Relaxed surfaces of Sc8B8N3Cl (P-3m1)

Miller indices refer to the conventional cell with roughly a = 3.2 Å, c = 52.9 Å. A slab's termination, or an adsorbate's site, needn't be the most stable one. Unless it was free, the lattice is the bulk crystal's, which may come from another functional.

A (0001) slab (16 B, 2 Cl, 6 N and 16 Sc atoms), relaxed in r2SCAN:
40
Lattice="3.1774 0 0 -1.5887 2.7517 0 0 0 64.7303" pbc="T T F"
Cl 0 1.834 7.446
Sc 1.589 0.917 9.198
N 0 0 10.316
Sc 0 1.834 11.744
N 1.589 0.917 12.965
Sc 0 0 14.287
N 0 1.834 15.588
Sc 1.589 0.917 16.84
B 0 0 18.653
B 0 1.834 18.688
Sc 1.589 0.917 20.406
B 0 0 22.171
B 0 1.834 22.17
Sc 1.589 0.917 23.932
B 0 0 25.684
B 0 1.834 25.684
Sc 1.589 0.917 27.441
B 0 0 29.206
B 0 1.834 29.223
Sc 1.589 0.917 30.919
Sc 0 1.834 33.811
B 0 0 35.524
B 1.589 0.917 35.507
Sc 0 1.834 37.29
B 0 0 39.046
B 1.589 0.917 39.046
Sc 0 1.834 40.798
B 0 0 42.559
B 1.589 0.917 42.56
Sc 0 1.834 44.324
B 1.589 0.917 46.042
B 0 0 46.077
Sc 0 1.834 47.89
N 1.589 0.917 49.143
Sc 0 0 50.443
N 0 1.834 51.765
Sc 1.589 0.917 52.987
N 0 0 54.414
Sc 0 1.834 55.533
Cl 1.589 0.917 57.284
